Relaxed structures: Pm-3m RbGeI3(110) on Fd-3m Ge(110)

1 cell of RbGeI3(110) on 2 of Ge(110), with [001] along [001]; the film is strained by −2.9% and −2.9% in the plane and +2.4% along its normal. The learned potential PET-MAD placed the film on the substrate, for up to three pairs of terminations. DFT then relaxed up to 6 Å on each side of the interface, with the rest of the substrate held and the rest of the film rigid, and the same atoms of each slab alone.

The interface (50 Ge, 4 H, 18 I and 6 Rb atoms), relaxed in r2SCAN+rVV10:
78
Lattice="0 5.658 0 -8.0016 0 0 0 0 61.44" pbc="T T F"
H -7.991 1.942 6.958
H -3.99 1.942 6.958
H -6 5.136 6.954
H -1.999 5.136 6.954
Ge -7.998 2.852 8.2
Ge -3.997 2.852 8.2
Ge -5.997 4.229 8.2
Ge -1.997 4.229 8.2
Ge -5.998 0.001 10.171
Ge -1.997 0.001 10.171
Ge -7.998 1.418 10.171
Ge -3.997 1.418 10.171
Ge -8 2.829 12.174
Ge -3.999 2.829 12.174
Ge -5.999 4.246 12.173
Ge -1.998 4.246 12.173
Ge -6.001 0 14.174
Ge -2 0 14.174
Ge -4.001 1.415 14.174
Ge 0 1.415 14.174
Ge -4.001 2.829 16.175
Ge 0 2.829 16.175
Ge -6.001 4.244 16.175
Ge -2 4.244 16.175
Ge -6.001 0 18.175
Ge -2 0 18.175
Ge -4.001 1.415 18.175
Ge 0 1.415 18.175
Ge -4.001 2.829 20.175
Ge 0 2.829 20.175
Ge -6.001 4.244 20.175
Ge -2 4.244 20.175
Ge -6.001 0 22.176
Ge -2 0 22.176
Ge -4.001 1.415 22.176
Ge 0 1.415 22.176
Ge -3.998 2.828 24.16
Ge -0.035 2.82 24.191
Ge -6.017 4.219 24.177
Ge -2.015 4.266 24.2
Ge -3.977 1.383 26.131
Ge -6.048 0.054 26.167
Ge -0.077 1.412 26.198
Ge -2.011 5.538 26.309
Ge -6.119 3.996 27.9
Ge -3.865 3.038 27.976
Ge -0.137 2.672 28.324
Ge -1.906 4.466 28.593
I -4.412 1.298 29.927
Ge -7.321 1.682 30.657
I -6.871 4.294 31.229
Rb -3.28 4.204 32.131
I -1.227 1.422 33.145
I -5.285 1.395 33.821
Ge -3.007 1.403 35.679
Rb -7.007 4.232 35.679
I -3.007 4.232 35.679
I -5.007 1.403 37.788
I -1.006 1.403 37.788
Ge -7.007 1.403 39.897
I -7.007 4.232 39.897
Rb -3.007 4.232 39.897
I -5.007 1.403 42.006
I -1.006 1.403 42.006
Ge -3.007 1.403 44.115
Rb -7.007 4.232 44.115
I -3.007 4.232 44.115
I -5.007 1.403 46.224
I -1.006 1.403 46.224
Ge -7.007 1.403 48.334
I -7.007 4.232 48.334
Rb -3.007 4.232 48.334
I -1.254 1.407 50.313
I -5.114 1.403 50.509
Rb -6.99 4.232 52.087
Ge -2.437 1.41 52.841
I -3.074 4.223 52.948
I -0.118 1.406 54.256

The strained slab of Pm-3m RbGeI3(110) alone (6 Ge, 18 I and 6 Rb atoms), relaxed in r2SCAN+rVV10:
30
Lattice="0 5.658 0 -8.0016 0 0 0 0 38.4" pbc="T T F"
I -4.375 1.271 6.943
I -7.212 4.099 8.289
Ge -6.661 1.271 8.374
Rb -3.199 4.1 9.1
I -1.341 1.272 10.696
I -5.474 1.272 10.881
Ge -3.223 1.272 12.873
Rb -7.224 4.101 12.873
I -3.223 4.101 12.873
I -5.223 1.272 14.982
I -1.223 1.272 14.982
Ge -7.224 1.272 17.091
I -7.224 4.101 17.091
Rb -3.223 4.101 17.091
I -5.223 1.272 19.2
I -1.223 1.272 19.2
Ge -3.223 1.272 21.309
Rb -7.224 4.101 21.309
I -3.223 4.101 21.309
I -5.223 1.272 23.419
I -1.223 1.272 23.419
Ge -7.224 1.272 25.528
I -7.224 4.101 25.528
Rb -3.223 4.101 25.528
I -1.471 1.276 27.507
I -5.33 1.272 27.703
Rb -7.206 4.101 29.281
Ge -2.653 1.278 30.036
I -3.291 4.092 30.142
I -0.335 1.275 31.45
